Relaxed structures from a DFT study of the aqueous equilibrium [YF3(H2O)4] + H2O ⇌ [YF3(OH)(H2O)4]⁻ + H⁺

They can include metastable forms and fragments. Learned potentials proposed many of the starting structures.

A dissolved species (3 F, 6 H, 3 O and 1 Y atoms, singlet), relaxed in B3LYP-D4 in a continuum of water:
13
pbc="F F F"
Y -0.19 1.059 0.259
F -1.605 1.443 1.78
F 1.386 2.347 0.833
F -1.026 2.165 -1.336
O 0.943 -0.637 1.608
O 1.154 -0.059 -1.444
O -1.556 -0.924 -0.176
H 0.699 -1.568 1.485
H 1.411 -0.985 -1.307
H -1.51 -1.329 -1.056
H 0.883 0.002 -2.374
H -2.501 -0.885 0.044
H 1.911 -0.628 1.684

A dissolved species (3 F, 8 H, 4 O and 1 Y atoms, singlet), relaxed in B3LYP-D4 in a continuum of water:
16
pbc="F F F"
Y 0.354 -0.136 0.351
F -0.318 -2.009 1.139
F 0.377 1.74 1.375
F 2.21 -0.394 -0.66
O -2.073 0.302 0.584
O 1.771 -0.537 2.336
O -0.519 -1.308 -1.652
O -0.037 1.585 -1.414
H -2.393 1.161 0.265
H -2.678 -0.352 0.2
H 2.168 -1.42 2.398
H 2.505 0.083 2.477
H -0.671 -0.794 -2.461
H -1.335 -1.814 -1.515
H 0.341 1.444 -2.297
H 0.299 2.45 -1.127

A dissolved species (3 F, 10 H, 5 O and 1 Y atoms, singlet), relaxed in B3LYP-D4 in a continuum of water:
19
pbc="F F F"
Y -0.105 0.254 -0.373
F 0.962 1.99 0.342
F -1.504 1.192 -1.687
F -0.021 -1.733 -1.295
O 0.305 -0.734 1.866
O -1.563 1.417 1.303
O 2.289 -0.581 -0.248
O -2.186 -1.158 0.098
O 1.166 0.795 -2.451
H 2.754 -0.472 0.596
H -2.325 -1.447 1.014
H 2.126 0.819 -2.312
H -0.473 -0.833 2.437
H -2.469 1.616 1.019
H -1.135 2.28 1.423
H 0.94 1.649 -2.851
H 0.744 -1.599 1.878
H -1.768 -1.916 -0.353
H 2.263 -1.538 -0.406

A dissolved species (3 F, 4 H, 2 O and 1 Y atoms, singlet), relaxed in B3LYP-D4 in a continuum of water:
10
pbc="F F F"
Y 0.576 -0.689 0.472
F 1.894 -1.688 -0.816
F -0.223 -2.343 1.502
F 1.695 0.259 1.962
O 0.615 1.144 -1.119
O -1.711 0.018 0.309
H 0.117 1.955 -0.928
H -2.419 -0.608 0.532
H -2.025 0.512 -0.466
H 1.48 1.439 -1.448

A dissolved species (3 F, 6 H, 3 O and 1 Y atoms, singlet), relaxed in B3LYP-D4 in a continuum of water:
13
pbc="F F F"
Y -0.207 -0.407 0.391
F 0.769 -1.818 -0.88
F -1.328 1.353 0.842
F -0.754 -1.652 2.008
O 1.739 0.114 1.697
O 0.942 1.153 -1.101
O -2.119 -0.884 -0.974
H 2.249 0.913 1.491
H 1.335 0.839 -1.93
H -2.074 -1.46 -1.754
H -2.817 -0.234 -1.156
H 0.561 2.022 -1.301
H 1.704 0.062 2.666

A dissolved species (3 F, 10 H, 5 O and 1 Y atoms, singlet), relaxed in B3LYP-D4 in a continuum of water:
19
pbc="F F F"
Y -0.051 0.434 0.016
F 0.177 2.317 -0.978
F 1.926 0.263 0.949
F -2.194 0.406 0.248
O -0.345 -0.571 2.317
O 1.807 -0.133 -1.654
O -1.046 -0.158 -2.206
O -0.166 -2.034 -0.212
O -0.245 2.237 1.729
H -0.132 -2.353 -1.128
H 1.792 -1.017 -2.051
H -0.716 0.321 -2.982
H -0.503 3.067 1.297
H 0.534 -0.862 2.607
H -1.987 0.074 -2.14
H 2.442 -0.194 -0.915
H 0.501 -2.551 0.265
H -0.882 2.109 2.449
H -0.911 -1.355 2.388

A dissolved species with 12 outer waters (3 F, 32 H, 16 O and 1 Y atoms, singlet), relaxed in B3LYP-D4 in a continuum of water:
52
pbc="F F F"
Y 0.751 0.4 -0.619
F -0.013 -1.385 0.401
F 0.635 2.208 0.567
F 2.5 -0.405 -1.696
O -1.636 1.005 -0.608
O 2.48 0.173 1.029
O -0.219 -0.805 -2.514
O 0.922 2.068 -2.359
H -2.073 1.196 0.261
H -2.226 0.369 -1.077
H 3.131 -0.552 0.923
H 2.48 0.457 1.98
H 0.01 -0.395 -3.377
H -1.195 -0.915 -2.505
H 0.892 1.67 -3.26
H 0.141 2.673 -2.313
O 2.424 0.997 3.626
H 2.214 0.163 4.111
H 1.563 1.46 3.584
O -0.329 1.746 2.978
H -0.352 0.76 3.019
H 0.053 1.949 2.085
O 3.268 -0.468 -4.214
H 3.029 -0.494 -3.252
H 3.382 -1.394 -4.474
O -2.91 -1.006 -1.947
H -3.774 -1.057 -2.382
H -2.907 -1.67 -1.213
O -1.43 3.421 -1.933
H -2.02 3.458 -2.701
H -1.664 2.583 -1.467
O 0.821 0.572 -4.664
H 1.733 0.181 -4.7
H 0.564 0.785 -5.572
O -3.239 -1.171 2.589
H -3.225 -0.228 2.315
H -3.069 -1.673 1.761
O -2.405 -2.489 0.249
H -2.348 -3.456 0.245
H -1.47 -2.16 0.29
O -2.8 1.5 1.815
H -1.995 1.738 2.342
H -3.403 2.255 1.883
O -0.48 -1.03 3.011
H -1.457 -1.158 3.029
H -0.234 -1.203 2.072
O 4.139 -1.764 -0.104
H 3.577 -1.371 -0.815
H 3.826 -2.676 -0.011
O 1.53 -1.352 4.816
H 2.045 -2.145 4.602
H 0.763 -1.365 4.193

A dissolved species with 12 outer waters (3 F, 34 H, 17 O and 1 Y atoms, singlet), relaxed in B3LYP-D4 in a continuum of water:
55
pbc="F F F"
Y 0.752 0.678 0.108
F 1.608 2.583 0.857
F -0.833 1.353 -1.252
F 1.25 -1.232 -0.976
O 1.299 -0.349 2.244
O -0.888 1.573 1.732
O 3.275 0.336 0.218
O -1.179 -0.945 0.546
O 1.882 1.611 -1.845
H 3.736 0.972 0.811
H -1.13 -1.241 1.486
H 2.821 1.377 -1.783
H 0.51 -0.674 2.732
H -1.687 1.929 1.28
H -0.548 2.311 2.285
H 1.602 1.371 -2.77
H 1.828 -1.152 2.038
H -1.135 -1.764 0.005
H 3.51 -0.554 0.535
O 2.735 -2.359 0.973
H 2.853 -3.317 1.046
H 2.177 -2.203 0.179
O 1.666 -1.747 -3.628
H 0.747 -2.034 -3.837
H 1.625 -1.555 -2.665
O -2.965 2.351 0.033
H -2.258 2.051 -0.583
H -3.467 1.529 0.224
O -1.532 0.469 -3.615
H -2.331 0.927 -3.914
H -1.342 0.811 -2.703
O 1.139 0.87 -4.338
H 1.416 -0.069 -4.206
H 0.161 0.828 -4.245
O -3.453 -0.167 3.546
H -3.716 -0.19 2.595
H -4.131 -0.679 4.012
O -1.094 -2.278 -3.899
H -1.092 -2.625 -2.981
H -1.337 -1.33 -3.803
O 0.446 3.691 2.944
H 1.017 3.387 2.197
H 0.928 3.448 3.748
O -3.819 -0.186 0.806
H -2.91 -0.52 0.603
H -4.432 -0.796 0.37
O -1.045 -1.394 3.264
H -1.076 -2.29 3.631
H -1.921 -0.976 3.475
O 4.102 2.51 1.701
H 4.105 2.384 2.661
H 3.157 2.68 1.466
O -0.692 -3.002 -1.214
H 0.159 -2.504 -1.178
H -0.491 -3.901 -0.913

A dissolved species with 12 outer waters (3 F, 36 H, 18 O and 1 Y atoms, singlet), relaxed in B3LYP-D4 in a continuum of water:
58
pbc="F F F"
Y -0.706 -0.649 -0.091
F -1.741 -1.717 -1.719
F 0.546 -2.41 0.381
F -2.423 0.64 0.613
O -1.019 1.132 -1.92
O 0.549 1.27 0.535
O 1.123 -0.743 -1.66
O 2.367 -1.455 2.06
O -0.365 -0.582 2.425
O -2.231 -2.252 1.073
H -1.497 1.916 -1.556
H -1.568 0.795 -2.668
H 0.103 2.117 0.744
H 1.429 1.525 0.168
H 1.921 -1.315 -1.55
H 1.415 0.055 -2.147
H 1.799 -1.922 1.4
H 1.709 -0.893 2.508
H -0.879 -1.314 2.801
H -0.753 0.236 2.81
H -2.375 -3.043 0.505
H -3.125 -1.88 1.244
O -4.544 -0.744 1.373
H -4.779 -0.533 2.289
H -3.858 -0.081 1.121
O -1.674 1.807 2.935
H -2.117 1.482 2.118
H -2.37 1.873 3.605
O -2.371 -4.195 -0.933
H -2.18 -3.347 -1.395
H -1.478 -4.578 -0.775
O -2.383 3.071 -0.535
H -1.678 3.471 0.017
H -2.599 2.247 -0.046
O -0.436 3.794 1.353
H 0.525 3.986 1.473
H -0.754 3.325 2.15
O -2.505 -0.278 -3.766
H -2.006 -0.518 -4.561
H -2.264 -0.961 -3.09
O 1.491 1.783 -2.789
H 0.527 1.715 -2.577
H 1.553 1.904 -3.748
O 0.254 -4.922 -0.318
H 0.429 -3.979 -0.066
H 0.805 -5.082 -1.098
O 2.962 2.078 -0.444
H 3.467 1.262 -0.212
H 2.652 1.986 -1.37
O 2.298 4.168 1.301
H 2.779 4.015 2.128
H 2.584 3.44 0.703
O 4.142 -0.245 0.434
H 3.519 -0.621 1.116
H 5.012 -0.205 0.859
O 3.468 -2.13 -1.444
H 3.4 -2.984 -0.991
H 3.853 -1.515 -0.774

A dissolved species (3 F, 5 H, 3 O and 1 Y atoms, charge -1, singlet), relaxed in B3LYP-D4 in a continuum of water:
12
pbc="F F F"
Y -0.566 -0.775 -0.208
F -1.727 0.512 -1.496
F -0.498 -2.459 -1.522
F -2.148 -1.537 1.012
O 1.215 0.362 -1.508
O 1.131 -1.302 1.094
O -0.613 1.299 1.17
H 1.013 1.212 -1.93
H 1.977 -0.872 1.267
H -1.385 1.881 1.082
H -0.48 1.197 2.126
H 2.081 0.481 -1.086

A dissolved species (3 F, 3 H, 2 O and 1 Y atoms, charge -1, singlet), relaxed in B3LYP-D4 in a continuum of water:
9
pbc="F F F"
Y 0.601 -0.294 0.455
F 2.375 -0.181 1.629
F 1.429 -1.521 -1.077
F -0.656 -0.997 2.025
O 0.393 1.811 -0.054
O -1.465 -0.643 -0.862
H 1.036 2.477 0.224
H -2.276 -0.224 -0.532
H -1.436 -0.427 -1.808

A dissolved species (3 F, 7 H, 4 O and 1 Y atoms, charge -1, singlet), relaxed in B3LYP-D4 in a continuum of water:
15
pbc="F F F"
Y 0.949 0.119 -0.203
F 2.284 -1.394 0.515
F 1.946 0.136 -2.09
F 2.124 1.758 0.482
O -0.578 -1.822 -0.136
O 0.242 0.002 2.344
O -0.977 1.331 0.488
O -1.018 0.436 -1.92
H -0.803 1.093 -2.599
H -0.878 2.287 0.6
H -0.185 -2.688 0.053
H -0.459 0.565 1.903
H -1.302 0.957 -1.112
H -0.199 -0.826 2.588
H -1.146 -1.953 -0.912

A dissolved species (3 F, 9 H, 5 O and 1 Y atoms, charge -1, singlet), relaxed in B3LYP-D4 in a continuum of water:
18
pbc="F F F"
Y -0.34 0.139 -0.062
F -1.137 -1.063 -1.66
F -2.266 0.655 0.73
F 0.8 1.943 0.431
O -0.859 -2.126 1.159
O 0.143 0.404 2.472
O -0.963 1.841 -1.766
O 1.717 0.113 -1.88
O 1.46 -1.333 0.263
H 0.112 -2.183 0.934
H -1.299 -2.746 0.558
H -0.661 0.61 2.974
H 0.534 1.27 2.246
H -1.875 1.82 -2.094
H -0.826 2.746 -1.445
H 1.899 -0.567 -1.169
H 1.479 -0.397 -2.668
H 2.082 -1.126 0.975

A dissolved species with 12 outer waters (3 F, 29 H, 15 O and 1 Y atoms, charge -1, singlet), relaxed in B3LYP-D4 in a continuum of water:
48
pbc="F F F"
Y -0.5 -0.763 -0.788
F -1.576 0.042 -2.539
F -0.165 -2.755 -1.522
F -2.354 -1.43 0.168
O 1.467 -0.078 -1.929
O 0.724 -0.888 1.087
O -0.992 1.506 0.041
H 1.537 0.84 -2.308
H 1.293 -0.121 1.282
H -1.765 1.85 -0.467
H -1.298 1.502 0.987
H 2.334 -0.261 -1.49
O 2.73 -2.638 0.849
H 1.926 -2.049 0.97
H 2.439 -3.334 0.218
O -3.297 1.88 -1.448
H -3.745 1.404 -0.709
H -2.863 1.17 -1.967
O -4.157 0.436 0.791
H -3.554 -0.31 0.554
H -3.652 0.91 1.478
O -0.924 -3.303 4.54
H -1.217 -2.953 5.394
H -1.062 -2.559 3.903
O 1.565 2.455 -2.865
H 0.676 2.46 -3.293
H 1.431 2.853 -1.975
O -2.025 1.343 2.537
H -1.739 0.424 2.78
H -1.747 1.917 3.266
O 1.728 -4.489 -1.008
H 2.291 -4.561 -1.794
H 1.002 -3.865 -1.267
O -1.269 -1.262 2.738
H -0.415 -1.116 2.212
H -1.886 -1.506 2.019
O -0.9 2.118 -4.046
H -1.178 1.336 -3.508
H -1.567 2.797 -3.862
O 3.765 -0.593 -0.546
H 3.519 -1.429 -0.059
H 4.624 -0.753 -0.962
O 2.752 1.306 1.285
H 3.211 0.747 0.624
H 2.273 1.983 0.76
O 1.191 3.117 -0.2
H 1.023 4.005 0.15
H 0.346 2.614 -0.081

A dissolved species with 12 outer waters (3 F, 33 H, 17 O and 1 Y atoms, charge -1, singlet), relaxed in B3LYP-D4 in a continuum of water:
54
pbc="F F F"
Y 0.357 0.352 -0.348
F -1.094 1.402 -1.689
F 1.364 -0.376 -2.204
F -1.214 -0.064 1.218
O 1.889 2.217 -1.217
O 1.802 0.609 1.38
O -0.23 2.626 0.636
H 1.378 2.76 -1.866
H 1.768 1.482 1.796
H -0.868 3.022 0.023
H -0.7 2.56 1.499
H 2.603 1.781 -1.73
O -1.156 -1.535 -1.214
H -0.747 -1.987 -1.989
H -1.998 -1.139 -1.544
O 1.305 -1.866 0.232
H 1.524 -1.956 1.19
H 0.771 -2.642 0.005
O -1.456 1.894 3
H -1.469 1.076 2.451
H -2.385 2.156 3.087
O -0.964 -2.064 2.915
H -1.609 -1.975 3.632
H -1.101 -1.276 2.333
O 3.729 3.523 0.424
H 3.017 3.166 -0.156
H 4.217 4.143 -0.137
O -3.345 0.005 -1.929
H -2.607 0.658 -1.908
H -3.669 -0.017 -0.997
O -1.791 -3.518 0.638
H -1.474 -3.142 1.488
H -1.563 -2.828 -0.028
O -3.896 -0.198 0.783
H -2.934 -0.164 0.981
H -4.135 -1.15 0.871
O -4.442 -2.931 0.98
H -3.508 -3.226 0.823
H -4.941 -3.256 0.217
O 3.891 0.461 -2.192
H 4.121 0.441 -1.232
H 3.034 -0.019 -2.251
O 1.82 -1.53 2.912
H 1.814 -0.63 2.463
H 0.883 -1.704 3.138
O 4.339 0.681 0.553
H 4.438 1.653 0.536
H 3.392 0.576 0.871
O 0.051 3.464 -2.832
H 0.165 3.318 -3.783
H -0.495 2.701 -2.513
O 0.362 -2.507 -3.301
H 0.873 -3.291 -3.049
H 0.885 -1.733 -2.964
